Relaxed crystal structures

Ti8Ge15OsO48 (P1), relaxed in HSE06:
{"group": "P1", "cell": {"a": 10.012, "b": 8.902, "c": 11.115, "alpha": 89.53, "beta": 109.93, "gamma": 89.52}, "sites": [["Os", "1a", 0.2275, 0.3942, 0.0394], ["Ti", "1a", 0.9926, 0.0943, -0.0038], ["Ti", "1a", 0.0006, 0.1042, 0.5026], ["Ti", "1a", 0.5031, 0.6052, -0.0035], ["Ti", "1a", 0.5037, 0.6055, 0.5049], ["Ti", "1a", 0.0005, 0.9018, 0.2542], ["Ti", "1a", 0.0018, 0.893, 0.7508], ["Ti", "1a", 0.504, 0.4071, 0.2513], ["Ti", "1a", 0.4998, 0.3975, 0.7519], ["Ge", "1a", 0.2033, 0.4191, 0.5122], ["Ge", "1a", 0.2086, 0.5964, 0.2648], ["Ge", "1a", 0.2038, 0.5805, 0.7673], ["Ge", "1a", 0.7057, 0.9116, 0.0069], ["Ge", "1a", 0.7099, 0.907, 0.5078], ["Ge", "1a", 0.7021, 0.0804, 0.257], ["Ge", "1a", 0.7002, 0.0804, 0.7525], ["Ge", "1a", 0.796, 0.4125, 0.9985], ["Ge", "1a", 0.7954, 0.4115, 0.5004], ["Ge", "1a", 0.7982, 0.5829, 0.7494], ["Ge", "1a", 0.7996, 0.5846, 0.2504], ["Ge", "1a", 0.2938, 0.915, 0.9975], ["Ge", "1a", 0.2995, 0.9278, 0.4951], ["Ge", "1a", 0.293, 0.0912, 0.7465], ["Ge", "1a", 0.285, 0.0961, 0.2398], ["O", "1a", 0.1003, 0.0706, 0.1867], ["O", "1a", 0.107, 0.0677, 0.6875], ["O", "1a", 0.1117, 0.9403, 0.4391], ["O", "1a", 0.1067, 0.9277, 0.938], ["O", "1a", 0.6126, 0.568, 0.1938], ["O", "1a", 0.6103, 0.565, 0.6898], ["O", "1a", 0.6086, 0.4331, 0.4388], ["O", "1a", 0.61, 0.4324, 0.9359], ["O", "1a", 0.8864, 0.0604, 0.8111], ["O", "1a", 0.8893, 0.0664, 0.3153], ["O", "1a", 0.8953, 0.9309, 0.5644], ["O", "1a", 0.8918, 0.9308, 0.0658], ["O", "1a", 0.3932, 0.5696, 0.8166], ["O", "1a", 0.3944, 0.5678, 0.319], ["O", "1a", 0.39, 0.4408, 0.5668], ["O", "1a", 0.4174, 0.4296, 0.0623], ["O", "1a", 0.1473, 0.5485, 0.1015], ["O", "1a", 0.1355, 0.5226, 0.609], ["O", "1a", 0.1359, 0.4885, 0.3562], ["O", "1a", 0.1369, 0.4861, 0.8676], ["O", "1a", 0.6359, 0.0207, 0.1003], ["O", "1a", 0.6338, 0.014, 0.5977], ["O", "1a", 0.6373, 0.9653, 0.3498], ["O", "1a", 0.634, 0.9738, 0.8502], ["O", "1a", 0.8648, 0.526, 0.9077], ["O", "1a", 0.8666, 0.5182, 0.4065], ["O", "1a", 0.8639, 0.4669, 0.6578], ["O", "1a", 0.8637, 0.4698, 0.1561], ["O", "1a", 0.3603, 0.0269, 0.9031], ["O", "1a", 0.3593, 0.0485, 0.4004], ["O", "1a", 0.3655, 0.988, 0.6517], ["O", "1a", 0.3587, 0.9817, 0.1527], ["O", "1a", 0.1321, 0.2183, 0.9883], ["O", "1a", 0.1364, 0.237, 0.4999], ["O", "1a", 0.1483, 0.7808, 0.256], ["O", "1a", 0.1434, 0.769, 0.751], ["O", "1a", 0.6505, 0.7266, 1.0031], ["O", "1a", 0.6499, 0.7229, 0.5026], ["O", "1a", 0.6284, 0.26, 0.2536], ["O", "1a", 0.6328, 0.2631, 0.7443], ["O", "1a", 0.857, 0.229, 0.0005], ["O", "1a", 0.8558, 0.227, 0.5033], ["O", "1a", 0.8614, 0.7647, 0.7504], ["O", "1a", 0.8677, 0.7653, 0.2573], ["O", "1a", 0.3696, 0.7361, 0.0076], ["O", "1a", 0.3706, 0.7466, 0.5012], ["O", "1a", 0.3556, 0.2746, 0.7537], ["O", "1a", 0.3324, 0.2847, 0.2241]]}

Ti8Ge15WO48 (P1), relaxed in HSE06:
{"group": "P1", "cell": {"a": 10.057, "b": 8.926, "c": 11.122, "alpha": 89.54, "beta": 109.87, "gamma": 89.32}, "sites": [["W", "1a", 0.2182, 0.3993, 0.0412], ["Ti", "1a", 0.9884, 0.0925, 0.9957], ["Ti", "1a", 0.003, 0.1051, 0.5033], ["Ti", "1a", 0.506, 0.6067, 1.0006], ["Ti", "1a", 0.5101, 0.6028, 0.5074], ["Ti", "1a", -0.0007, 0.9036, 0.2539], ["Ti", "1a", -0.0013, 0.8932, 0.7512], ["Ti", "1a", 0.5123, 0.4117, 0.2512], ["Ti", "1a", 0.4995, 0.3972, 0.7534], ["Ge", "1a", 0.2056, 0.4173, 0.5156], ["Ge", "1a", 0.2164, 0.6072, 0.279], ["Ge", "1a", 0.2088, 0.5835, 0.767], ["Ge", "1a", 0.7033, 0.9144, 0.0044], ["Ge", "1a", 0.7092, 0.9114, 0.5074], ["Ge", "1a", 0.7043, 0.0835, 0.2567], ["Ge", "1a", 0.7002, 0.0851, 0.7515], ["Ge", "1a", 0.7945, 0.41, 1.0001], ["Ge", "1a", 0.7967, 0.4134, 0.5049], ["Ge", "1a", 0.7978, 0.5831, 0.7523], ["Ge", "1a", 0.8033, 0.5833, 0.2513], ["Ge", "1a", 0.2921, 0.9131, 0.9963], ["Ge", "1a", 0.2991, 0.9243, 0.4922], ["Ge", "1a", 0.2951, 0.0868, 0.7452], ["Ge", "1a", 0.2811, 0.094, 0.237], ["O", "1a", 0.0966, 0.0701, 0.184], ["O", "1a", 0.1095, 0.0653, 0.6867], ["O", "1a", 0.112, 0.9391, 0.4386], ["O", "1a", 0.1055, 0.9283, 0.9369], ["O", "1a", 0.6177, 0.5769, 0.1888], ["O", "1a", 0.6112, 0.5678, 0.6931], ["O", "1a", 0.6122, 0.4341, 0.4539], ["O", "1a", 0.6098, 0.4338, 0.9382], ["O", "1a", 0.8856, 0.0604, 0.8099], ["O", "1a", 0.8913, 0.0636, 0.3169], ["O", "1a", 0.8944, 0.9321, 0.5667], ["O", "1a", 0.8889, 0.9296, 0.0643], ["O", "1a", 0.3947, 0.5688, 0.8163], ["O", "1a", 0.3968, 0.568, 0.3205], ["O", "1a", 0.3908, 0.4414, 0.5705], ["O", "1a", 0.4061, 0.4342, 0.0589], ["O", "1a", 0.143, 0.5328, 0.1204], ["O", "1a", 0.135, 0.5125, 0.615], ["O", "1a", 0.1376, 0.499, 0.3642], ["O", "1a", 0.1531, 0.4788, 0.8733], ["O", "1a", 0.6359, 0.018, 0.1018], ["O", "1a", 0.634, 0.0205, 0.5965], ["O", "1a", 0.6397, 0.9675, 0.3494], ["O", "1a", 0.6327, 0.9812, 0.8491], ["O", "1a", 0.867, 0.5205, 0.9096], ["O", "1a", 0.8635, 0.5214, 0.4085], ["O", "1a", 0.8694, 0.4721, 0.662], ["O", "1a", 0.8661, 0.4665, 0.1575], ["O", "1a", 0.3596, 0.0231, 0.902], ["O", "1a", 0.3562, 0.0485, 0.3979], ["O", "1a", 0.3655, 0.9827, 0.6496], ["O", "1a", 0.3552, 0.9774, 0.1516], ["O", "1a", 0.1228, 0.2223, 0.9861], ["O", "1a", 0.1391, 0.2359, 0.4981], ["O", "1a", 0.1517, 0.7879, 0.2525], ["O", "1a", 0.1406, 0.7658, 0.7527], ["O", "1a", 0.6439, 0.7312, -0.0059], ["O", "1a", 0.6486, 0.7286, 0.506], ["O", "1a", 0.6432, 0.2642, 0.2543], ["O", "1a", 0.6368, 0.2685, 0.7455], ["O", "1a", 0.8515, 0.2256, 0], ["O", "1a", 0.8634, 0.2309, 0.5082], ["O", "1a", 0.8626, 0.7645, 0.7559], ["O", "1a", 0.8749, 0.7615, 0.2573], ["O", "1a", 0.3649, 0.7332, 0.0057], ["O", "1a", 0.3653, 0.742, 0.4948], ["O", "1a", 0.3601, 0.2691, 0.7544], ["O", "1a", 0.322, 0.2798, 0.2093]]}

Ti7Ge16WO48 (P1), relaxed in HSE06:
{"group": "P1", "cell": {"a": 10.001, "b": 8.906, "c": 11.157, "alpha": 89.75, "beta": 110.08, "gamma": 90.31}, "sites": [["W", "1a", -0.0003, 0.0911, -0.0042], ["Ti", "1a", -0.0009, 0.1036, 0.5001], ["Ti", "1a", 0.5015, 0.6019, -0.0002], ["Ti", "1a", 0.4995, 0.6028, 0.5], ["Ti", "1a", 0.0013, 0.8976, 0.2553], ["Ti", "1a", 0.0023, 0.8908, 0.7452], ["Ti", "1a", 0.5, 0.3979, 0.25], ["Ti", "1a", 0.4997, 0.3995, 0.7507], ["Ge", "1a", 0.2039, 0.4175, 0.0051], ["Ge", "1a", 0.2058, 0.412, 0.5042], ["Ge", "1a", 0.2046, 0.5865, 0.2554], ["Ge", "1a", 0.2058, 0.5833, 0.7526], ["Ge", "1a", 0.7029, 0.9161, 0.0069], ["Ge", "1a", 0.7033, 0.915, 0.5051], ["Ge", "1a", 0.7049, 0.0881, 0.2558], ["Ge", "1a", 0.7002, 0.0868, 0.7552], ["Ge", "1a", 0.7943, 0.4089, 0.9976], ["Ge", "1a", 0.7946, 0.4146, 0.4944], ["Ge", "1a", 0.7963, 0.5815, 0.7465], ["Ge", "1a", 0.7945, 0.588, 0.2448], ["Ge", "1a", 0.2995, 0.9141, 0.9952], ["Ge", "1a", 0.2955, 0.9137, 0.4972], ["Ge", "1a", 0.2945, 0.0879, 0.7451], ["Ge", "1a", 0.2943, 0.0853, 0.2467], ["O", "1a", 0.107, 0.0686, 0.1932], ["O", "1a", 0.1075, 0.0664, 0.6864], ["O", "1a", 0.108, 0.9317, 0.439], ["O", "1a", 0.1117, 0.9284, 0.9308], ["O", "1a", 0.6075, 0.5674, 0.1862], ["O", "1a", 0.6087, 0.5662, 0.6861], ["O", "1a", 0.6077, 0.4337, 0.4358], ["O", "1a", 0.6068, 0.4358, 0.9358], ["O", "1a", 0.8886, 0.0637, 0.8125], ["O", "1a", 0.8917, 0.0674, 0.3153], ["O", "1a", 0.8907, 0.9329, 0.563], ["O", "1a", 0.8914, 0.9304, 0.0642], ["O", "1a", 0.3923, 0.5675, 0.8124], ["O", "1a", 0.3916, 0.5671, 0.3146], ["O", "1a", 0.3923, 0.4339, 0.5636], ["O", "1a", 0.3913, 0.4355, 0.0646], ["O", "1a", 0.1368, 0.5278, 0.0986], ["O", "1a", 0.1356, 0.5179, 0.598], ["O", "1a", 0.1366, 0.4742, 0.3482], ["O", "1a", 0.1358, 0.4802, 0.849], ["O", "1a", 0.6331, 0.0194, 0.1021], ["O", "1a", 0.6354, 0.021, 0.6004], ["O", "1a", 0.6345, 0.9822, 0.3508], ["O", "1a", 0.6349, 0.9753, 0.8499], ["O", "1a", 0.8642, 0.5139, 0.9005], ["O", "1a", 0.8635, 0.5234, 0.4004], ["O", "1a", 0.8634, 0.4753, 0.6505], ["O", "1a", 0.8641, 0.4855, 0.1494], ["O", "1a", 0.3658, 0.0266, 0.9016], ["O", "1a", 0.3641, 0.022, 0.4025], ["O", "1a", 0.3637, 0.9788, 0.6522], ["O", "1a", 0.3589, 0.9743, 0.1516], ["O", "1a", 0.146, 0.2323, 1.0008], ["O", "1a", 0.1414, 0.2287, 0.4981], ["O", "1a", 0.1389, 0.7684, 0.2514], ["O", "1a", 0.141, 0.7667, 0.7408], ["O", "1a", 0.6411, 0.7318, 0.9997], ["O", "1a", 0.6394, 0.7317, 0.4975], ["O", "1a", 0.6408, 0.2711, 0.2475], ["O", "1a", 0.6365, 0.269, 0.7465], ["O", "1a", 0.843, 0.2238, 0.0076], ["O", "1a", 0.8604, 0.232, 0.5018], ["O", "1a", 0.8634, 0.7641, 0.7525], ["O", "1a", 0.8581, 0.7722, 0.2544], ["O", "1a", 0.3618, 0.7318, -0.0004], ["O", "1a", 0.3605, 0.7313, 0.5037], ["O", "1a", 0.3574, 0.2715, 0.7507], ["O", "1a", 0.3617, 0.2674, 0.2529]]}

Ti7Ge16O45(TeO3) (P1), relaxed in HSE06:
{"group": "P1", "cell": {"a": 10.018, "b": 8.959, "c": 11.235, "alpha": 89.8, "beta": 110.42, "gamma": 89.83}, "sites": [["Te", "1a", 0.0002, 0.1092, 0.0101], ["Ti", "1a", -0.0008, 0.103, 0.5038], ["Ti", "1a", 0.4984, 0.6011, -0.002], ["Ti", "1a", 0.5002, 0.6036, 0.4995], ["Ti", "1a", -0.0089, 0.8896, 0.2654], ["Ti", "1a", -0.0011, 0.8975, 0.7455], ["Ti", "1a", 0.5011, 0.3987, 0.2512], ["Ti", "1a", 0.4995, 0.3954, 0.7478], ["Ge", "1a", 0.2042, 0.4286, 0.0046], ["Ge", "1a", 0.2039, 0.4115, 0.5036], ["Ge", "1a", 0.2029, 0.5893, 0.257], ["Ge", "1a", 0.2031, 0.5881, 0.7498], ["Ge", "1a", 0.6976, 0.9158, 0.0104], ["Ge", "1a", 0.7022, 0.9124, 0.5029], ["Ge", "1a", 0.7014, 0.0874, 0.2571], ["Ge", "1a", 0.7028, 0.0821, 0.7471], ["Ge", "1a", 0.7964, 0.4302, 0.9974], ["Ge", "1a", 0.7948, 0.4086, 0.4959], ["Ge", "1a", 0.7966, 0.5866, 0.7416], ["Ge", "1a", 0.794, 0.5853, 0.2506], ["Ge", "1a", 0.2995, 0.9138, 0.9918], ["Ge", "1a", 0.2969, 0.9143, 0.4988], ["Ge", "1a", 0.2971, 0.0865, 0.7451], ["Ge", "1a", 0.2987, 0.0869, 0.2489], ["O", "1a", 0.1096, 0.0825, 0.1997], ["O", "1a", 0.1102, 0.0665, 0.6856], ["O", "1a", 0.1098, 0.9346, 0.4445], ["O", "1a", 0.1148, 0.924, 0.9222], ["O", "1a", 0.6081, 0.5652, 0.1866], ["O", "1a", 0.6096, 0.5645, 0.6838], ["O", "1a", 0.6082, 0.4337, 0.4355], ["O", "1a", 0.6095, 0.4385, 0.9344], ["O", "1a", 0.887, 0.0741, 0.7867], ["O", "1a", 0.8884, 0.0662, 0.3185], ["O", "1a", 0.889, 0.9308, 0.5587], ["O", "1a", 0.8828, 0.9224, 0.0891], ["O", "1a", 0.3904, 0.5655, 0.8131], ["O", "1a", 0.3902, 0.5676, 0.3152], ["O", "1a", 0.3913, 0.4328, 0.564], ["O", "1a", 0.3915, 0.4379, 0.0653], ["O", "1a", 0.1366, 0.5339, 0.0994], ["O", "1a", 0.1355, 0.5169, 0.5976], ["O", "1a", 0.1378, 0.4725, 0.3473], ["O", "1a", 0.1352, 0.4881, 0.849], ["O", "1a", 0.6265, 0.0217, 0.1028], ["O", "1a", 0.6249, 0.007, 0.5974], ["O", "1a", 0.6289, 0.9845, 0.3503], ["O", "1a", 0.6514, 0.9835, 0.8577], ["O", "1a", 0.8671, 0.513, 0.894], ["O", "1a", 0.8671, 0.4967, 0.3953], ["O", "1a", 0.8654, 0.4825, 0.6466], ["O", "1a", 0.8672, 0.5151, 0.1436], ["O", "1a", 0.3707, 0.022, 0.9004], ["O", "1a", 0.3636, 0.0182, 0.4016], ["O", "1a", 0.3682, 0.9809, 0.6525], ["O", "1a", 0.3514, 0.9761, 0.1471], ["O", "1a", 0.1471, 0.2432, 1.0027], ["O", "1a", 0.1366, 0.2313, 0.4976], ["O", "1a", 0.1342, 0.7685, 0.2563], ["O", "1a", 0.1363, 0.7686, 0.7327], ["O", "1a", 0.6343, 0.7338, 0.9977], ["O", "1a", 0.6392, 0.7289, 0.4933], ["O", "1a", 0.641, 0.2715, 0.2478], ["O", "1a", 0.634, 0.2633, 0.7439], ["O", "1a", 0.8578, 0.2455, 0.0249], ["O", "1a", 0.8563, 0.2253, 0.5084], ["O", "1a", 0.8601, 0.7684, 0.7514], ["O", "1a", 0.858, 0.7672, 0.282], ["O", "1a", 0.362, 0.7312, 0.0015], ["O", "1a", 0.3623, 0.7322, 0.505], ["O", "1a", 0.3597, 0.2694, 0.7522], ["O", "1a", 0.3672, 0.2663, 0.2554]]}

Ti8Ge15RuO48 (P1), relaxed in HSE06:
{"group": "P1", "cell": {"a": 10.005, "b": 8.891, "c": 11.114, "alpha": 89.49, "beta": 109.86, "gamma": 89.61}, "sites": [["Ru", "1a", 0.2226, 0.3961, 0.0356], ["Ti", "1a", 0.9927, 0.095, 0.9961], ["Ti", "1a", 0.0004, 0.1036, 0.5023], ["Ti", "1a", 0.5011, 0.6049, 0.9977], ["Ti", "1a", 0.5029, 0.6061, 0.5048], ["Ti", "1a", 0.0016, 0.9009, 0.2539], ["Ti", "1a", 0.0022, 0.8932, 0.7514], ["Ti", "1a", 0.5065, 0.4057, 0.2532], ["Ti", "1a", 0.4999, 0.398, 0.7526], ["Ge", "1a", 0.2033, 0.4197, 0.5119], ["Ge", "1a", 0.2093, 0.5949, 0.2637], ["Ge", "1a", 0.2037, 0.5809, 0.7667], ["Ge", "1a", 0.7063, 0.9095, 0.0072], ["Ge", "1a", 0.7107, 0.9056, 0.5083], ["Ge", "1a", 0.7024, 0.0779, 0.2569], ["Ge", "1a", 0.6998, 0.0792, 0.7528], ["Ge", "1a", 0.7948, 0.4117, 0.9987], ["Ge", "1a", 0.7955, 0.4105, 0.5011], ["Ge", "1a", 0.7978, 0.5826, 0.7497], ["Ge", "1a", 0.8004, 0.5834, 0.2508], ["Ge", "1a", 0.2942, 0.9178, 0.9979], ["Ge", "1a", 0.3005, 0.9307, 0.4944], ["Ge", "1a", 0.2924, 0.0927, 0.746], ["Ge", "1a", 0.2845, 0.101, 0.2388], ["O", "1a", 0.1001, 0.0715, 0.1863], ["O", "1a", 0.1067, 0.0678, 0.6872], ["O", "1a", 0.1125, 0.9407, 0.4385], ["O", "1a", 0.107, 0.9279, 0.9383], ["O", "1a", 0.6131, 0.5653, 0.1949], ["O", "1a", 0.61, 0.5649, 0.6904], ["O", "1a", 0.6085, 0.4312, 0.4393], ["O", "1a", 0.6086, 0.431, 0.9369], ["O", "1a", 0.8863, 0.0604, 0.8113], ["O", "1a", 0.8895, 0.0655, 0.3151], ["O", "1a", 0.896, 0.9301, 0.5645], ["O", "1a", 0.8924, 0.9296, 0.066], ["O", "1a", 0.3932, 0.5706, 0.8176], ["O", "1a", 0.3953, 0.569, 0.3192], ["O", "1a", 0.3901, 0.4418, 0.5667], ["O", "1a", 0.4121, 0.434, 0.0649], ["O", "1a", 0.1451, 0.5464, 0.101], ["O", "1a", 0.1359, 0.5254, 0.6078], ["O", "1a", 0.1361, 0.4884, 0.3558], ["O", "1a", 0.1356, 0.4825, 0.864], ["O", "1a", 0.6361, 0.0193, 0.1001], ["O", "1a", 0.6342, 0.013, 0.5978], ["O", "1a", 0.6375, 0.9632, 0.3501], ["O", "1a", 0.6345, 0.9705, 0.8502], ["O", "1a", 0.8636, 0.5256, 0.9079], ["O", "1a", 0.8668, 0.5172, 0.407], ["O", "1a", 0.8633, 0.4655, 0.6584], ["O", "1a", 0.8635, 0.4678, 0.1565], ["O", "1a", 0.3608, 0.028, 0.9022], ["O", "1a", 0.3591, 0.0524, 0.3993], ["O", "1a", 0.3658, 0.9909, 0.6509], ["O", "1a", 0.3593, 0.9866, 0.1523], ["O", "1a", 0.1322, 0.2173, 0.988], ["O", "1a", 0.1359, 0.2375, 0.5], ["O", "1a", 0.1487, 0.7797, 0.255], ["O", "1a", 0.1442, 0.7697, 0.7519], ["O", "1a", 0.6508, 0.7244, 0.005], ["O", "1a", 0.6518, 0.7209, 0.5035], ["O", "1a", 0.6276, 0.2578, 0.2529], ["O", "1a", 0.6314, 0.2617, 0.7449], ["O", "1a", 0.8557, 0.228, 0.0001], ["O", "1a", 0.8551, 0.2257, 0.503], ["O", "1a", 0.8619, 0.7642, 0.7508], ["O", "1a", 0.8684, 0.7643, 0.2578], ["O", "1a", 0.3703, 0.7386, 0.009], ["O", "1a", 0.3726, 0.7495, 0.5013], ["O", "1a", 0.3537, 0.2768, 0.7529], ["O", "1a", 0.3305, 0.2903, 0.2233]]}
